Relaxed structures from a DFT study of Co(CO) adsorbed on Al/Co-terminated CoAl(110)

They can include metastable forms and reference structures, such as a clean host or a free molecule. Learned potentials proposed many of the starting structures, and made any amorphous part.

A slab (Al32CCo33O, net moment 2.4 μB), relaxed in rev-vdW-DF2 with the first 32 atoms held:
67
Lattice="9.8332 0 0 -3.2777 9.2708 0 0 0 22.5" pbc="T T F"
Al 0 0 6
Co 2.458 0 6
Al 4.917 0 6
Co 7.375 0 6
Co -0.819 2.318 6
Al 1.639 2.318 6
Co 4.097 2.318 6
Al 6.555 2.318 6
Al -1.639 4.635 6
Co 0.819 4.635 6
Al 3.278 4.635 6
Co 5.736 4.635 6
Co -2.458 6.953 6
Al 0 6.953 6
Co 2.458 6.953 6
Al 4.917 6.953 6
Co 0.819 1.159 8.007
Al 3.278 1.159 8.007
Co 5.736 1.159 8.007
Al 8.194 1.159 8.007
Al 0 3.477 8.007
Co 2.458 3.477 8.007
Al 4.917 3.477 8.007
Co 7.375 3.477 8.007
Co -0.819 5.794 8.007
Al 1.639 5.794 8.007
Co 4.097 5.794 8.007
Al 6.555 5.794 8.007
Al -1.639 8.112 8.007
Co 0.819 8.112 8.007
Al 3.278 8.112 8.007
Co 5.736 8.112 8.007
Al -0.003 0.008 10.022
Al 4.918 0.003 10.037
Co 7.374 0.011 9.993
Co -0.823 2.329 9.995
Al 1.64 2.305 9.992
Co 4.101 2.311 10.005
Al 6.556 2.332 10.007
Co 0.797 4.618 9.965
Al 3.302 4.625 10.03
Al 8.185 4.642 10.041
Co 5.732 4.651 10.017
Co -2.453 6.95 10.02
Al -0.003 6.957 10.008
Co 2.456 6.956 9.985
Al 4.912 6.952 10.036
Co -0.804 9.256 10.02
Co 0.838 1.203 11.936
Co 5.742 1.228 11.941
Co 2.439 3.38 11.925
Al 1.663 5.617 11.91
Co 5.731 8.118 11.947
Co 7.344 3.481 11.954
Co -0.766 5.913 12.047
Al 8.223 1.184 12.133
Co 4.06 5.868 12.064
Co 0.791 8.011 12.056
Al -1.705 8.181 12.132
Al 3.3 8.223 12.078
Al 3.3 1.114 12.162
Al -0.041 3.496 12.151
Al 4.882 3.522 12.151
Al 6.56 5.807 12.172
C 0.217 6.69 13.395
Co 2.388 6.819 13.707
O 0.598 6.695 14.582

A slab (Al32CCo33O, net moment 2.5 μB), relaxed in rev-vdW-DF2 with the first 32 atoms held:
67
Lattice="9.8332 0 0 -3.2777 9.2708 0 0 0 22.5" pbc="T T F"
Al 0 0 6
Co 2.458 0 6
Al 4.917 0 6
Co 7.375 0 6
Co -0.819 2.318 6
Al 1.639 2.318 6
Co 4.097 2.318 6
Al 6.555 2.318 6
Al -1.639 4.635 6
Co 0.819 4.635 6
Al 3.278 4.635 6
Co 5.736 4.635 6
Co -2.458 6.953 6
Al 0 6.953 6
Co 2.458 6.953 6
Al 4.917 6.953 6
Co 0.819 1.159 8.007
Al 3.278 1.159 8.007
Co 5.736 1.159 8.007
Al 8.194 1.159 8.007
Al 0 3.477 8.007
Co 2.458 3.477 8.007
Al 4.917 3.477 8.007
Co 7.375 3.477 8.007
Co -0.819 5.794 8.007
Al 1.639 5.794 8.007
Co 4.097 5.794 8.007
Al 6.555 5.794 8.007
Al -1.639 8.112 8.007
Co 0.819 8.112 8.007
Al 3.278 8.112 8.007
Co 5.736 8.112 8.007
Co 2.438 0.018 10.028
Al 4.911 0.003 10.009
Co -0.796 2.304 10.028
Co 4.085 2.331 10.012
Al 6.553 2.316 10.018
Al -1.634 4.632 10.009
Co 0.836 4.628 10.012
Co 5.741 4.633 9.997
Al 3.298 4.664 9.96
Al 4.913 6.948 10.022
Co 7.37 6.949 9.994
Al -0.001 6.95 10.018
Co 2.455 6.957 9.997
Co 4.095 9.265 9.994
Al 6.543 9.254 10.011
Al 1.636 2.314 10.05
Co 5.73 1.138 11.937
Co 7.384 3.483 11.931
Co 2.53 3.578 11.933
Co -0.836 5.782 11.937
Co 4.073 5.76 11.933
Co 0.823 8.123 11.931
Co 5.725 8.096 11.938
Co 0.736 1.04 12.098
Al 8.14 1.166 12.107
Al -0.003 3.502 12.149
Al 6.537 5.782 12.139
Al -1.614 8.063 12.108
Al 3.273 8.09 12.138
Al 3.304 1.164 12.15
Al 4.952 3.453 12.168
Al 1.606 5.819 12.168
Co 1.838 2.598 13.751
C 0.71 1.003 13.855
O 0.615 0.865 15.035

A slab (Al32CCo33O, net moment 2.5 μB), relaxed in rev-vdW-DF2 with the first 32 atoms held:
67
Lattice="9.8332 0 0 -3.2777 9.2708 0 0 0 22.5" pbc="T T F"
Al 0 0 6
Co 2.458 0 6
Al 4.917 0 6
Co 7.375 0 6
Co -0.819 2.318 6
Al 1.639 2.318 6
Co 4.097 2.318 6
Al 6.555 2.318 6
Al -1.639 4.635 6
Co 0.819 4.635 6
Al 3.278 4.635 6
Co 5.736 4.635 6
Co -2.458 6.953 6
Al 0 6.953 6
Co 2.458 6.953 6
Al 4.917 6.953 6
Co 0.819 1.159 8.007
Al 3.278 1.159 8.007
Co 5.736 1.159 8.007
Al 8.194 1.159 8.007
Al 0 3.477 8.007
Co 2.458 3.477 8.007
Al 4.917 3.477 8.007
Co 7.375 3.477 8.007
Co -0.819 5.794 8.007
Al 1.639 5.794 8.007
Co 4.097 5.794 8.007
Al 6.555 5.794 8.007
Al -1.639 8.112 8.007
Co 0.819 8.112 8.007
Al 3.278 8.112 8.007
Co 5.736 8.112 8.007
Al 4.929 0.018 10.012
Co 7.377 0.006 9.994
Co -0.816 2.314 9.997
Al 1.64 2.321 10.017
Co 4.102 2.322 9.994
Al 6.558 2.322 10.021
Co 0.803 4.643 10.012
Al 3.273 4.639 10.009
Co 5.731 4.637 9.997
Al 8.174 4.606 9.961
Co -2.446 6.94 10.012
Al 0.002 6.956 10.05
Co 2.435 6.966 10.028
Al 4.919 6.955 10.017
Al -3.272 9.268 10.009
Co -0.799 9.253 10.028
Co 0.817 1.148 11.931
Co 5.748 1.176 11.939
Co 2.475 3.489 11.936
Co 7.397 3.508 11.932
Co -0.891 5.693 11.931
Co 4.088 5.788 11.931
Co 5.743 8.131 11.936
Al 3.254 1.207 12.108
Al 8.201 1.179 12.139
Al 4.934 3.489 12.139
Al 1.643 5.768 12.149
Al -1.664 8.106 12.15
Al 3.331 8.106 12.108
Co 0.902 8.228 12.098
Al 0.032 3.451 12.166
Al 6.521 5.815 12.166
Co -0.197 6.673 13.75
C 0.928 8.264 13.857
O 1.025 8.402 15.038

A slab (Al32CCo33O, net moment 2.6 μB), relaxed in rev-vdW-DF2 with the first 32 atoms held:
67
Lattice="9.8332 0 0 -3.2777 9.2708 0 0 0 22.5" pbc="T T F"
Al 0 0 6
Co 2.458 0 6
Al 4.917 0 6
Co 7.375 0 6
Co -0.819 2.318 6
Al 1.639 2.318 6
Co 4.097 2.318 6
Al 6.555 2.318 6
Al -1.639 4.635 6
Co 0.819 4.635 6
Al 3.278 4.635 6
Co 5.736 4.635 6
Co -2.458 6.953 6
Al 0 6.953 6
Co 2.458 6.953 6
Al 4.917 6.953 6
Co 0.819 1.159 8.007
Al 3.278 1.159 8.007
Co 5.736 1.159 8.007
Al 8.194 1.159 8.007
Al 0 3.477 8.007
Co 2.458 3.477 8.007
Al 4.917 3.477 8.007
Co 7.375 3.477 8.007
Co -0.819 5.794 8.007
Al 1.639 5.794 8.007
Co 4.097 5.794 8.007
Al 6.555 5.794 8.007
Al -1.639 8.112 8.007
Co 0.819 8.112 8.007
Al 3.278 8.112 8.007
Co 5.736 8.112 8.007
Al 0.014 0.007 10.005
Al 4.917 0 10.033
Co 7.385 0.017 9.979
Al 1.636 2.302 10.005
Co 4.097 2.317 10.004
Al 6.551 2.328 10.014
Co 9.012 2.319 9.986
Co 0.807 4.62 9.979
Al 3.269 4.626 10.035
Al 8.183 4.636 10.014
Co 5.702 4.66 10.028
Co 2.476 6.941 10.005
Co -2.458 6.954 10.004
Al 0 6.953 10.033
Al 4.922 6.965 10.035
Co -0.803 9.259 10.006
Co 0.834 1.148 11.939
Co 5.737 1.202 11.949
Co 2.438 3.404 11.93
Co 7.358 3.488 11.932
Co -0.86 5.779 11.949
Co 5.798 8.155 11.93
Al 1.558 5.68 12.017
Co 0.864 8.08 12.038
Al 3.359 8.226 12.017
Al 8.216 1.196 12.14
Al -0.028 3.444 12.14
Al 4.909 3.484 12.134
Co 4.058 5.822 12.14
Al 6.546 5.798 12.134
Al 3.287 1.124 12.16
Al -1.603 8.115 12.16
Co 2.201 7.135 13.708
C 3.886 5.944 13.874
O 3.793 6.01 15.059

A slab (Al32CCo33O, net moment 1.2 μB), relaxed in rev-vdW-DF2 with the first 32 atoms held:
67
Lattice="9.8332 0 0 -3.2777 9.2708 0 0 0 22.5" pbc="T T F"
Al 0 0 6
Co 2.458 0 6
Al 4.917 0 6
Co 7.375 0 6
Co -0.819 2.318 6
Al 1.639 2.318 6
Co 4.097 2.318 6
Al 6.555 2.318 6
Al -1.639 4.635 6
Co 0.819 4.635 6
Al 3.278 4.635 6
Co 5.736 4.635 6
Co -2.458 6.953 6
Al 0 6.953 6
Co 2.458 6.953 6
Al 4.917 6.953 6
Co 0.819 1.159 8.007
Al 3.278 1.159 8.007
Co 5.736 1.159 8.007
Al 8.194 1.159 8.007
Al 0 3.477 8.007
Co 2.458 3.477 8.007
Al 4.917 3.477 8.007
Co 7.375 3.477 8.007
Co -0.819 5.794 8.007
Al 1.639 5.794 8.007
Co 4.097 5.794 8.007
Al 6.555 5.794 8.007
Al -1.639 8.112 8.007
Co 0.819 8.112 8.007
Al 3.278 8.112 8.007
Co 5.736 8.112 8.007
Co 2.445 0.007 10.015
Al 4.912 0.003 10.013
Co -0.808 2.308 10.015
Co 4.085 2.328 10.015
Al 6.555 2.318 10.014
Al -1.634 4.632 10.013
Co 0.833 4.628 10.015
Co 5.741 4.637 9.996
Al 3.292 4.656 9.986
Co 7.375 6.948 9.996
Al 0 6.953 10.014
Co 2.458 6.958 9.996
Al 4.916 6.953 10.021
Co 4.092 9.27 9.996
Al 6.541 9.25 9.986
Al 1.639 2.318 10.053
Co 5.737 1.152 11.932
Co 7.373 3.483 11.933
Co -0.827 5.794 11.933
Co 4.091 5.786 11.934
Co 0.826 8.113 11.932
Co 5.742 8.121 11.935
Co 0.756 1.071 11.969
Co 2.52 3.566 11.969
Al 6.547 5.8 12.145
Al 3.285 8.107 12.145
Al 3.304 1.14 12.154
Al 8.161 1.163 12.151
Al -0.026 3.495 12.154
Al 4.949 3.472 12.15
Al 1.623 5.824 12.151
Al -1.624 8.082 12.151
Co 1.644 2.317 13.589
C 1.678 2.323 15.35
O 1.705 2.327 16.505
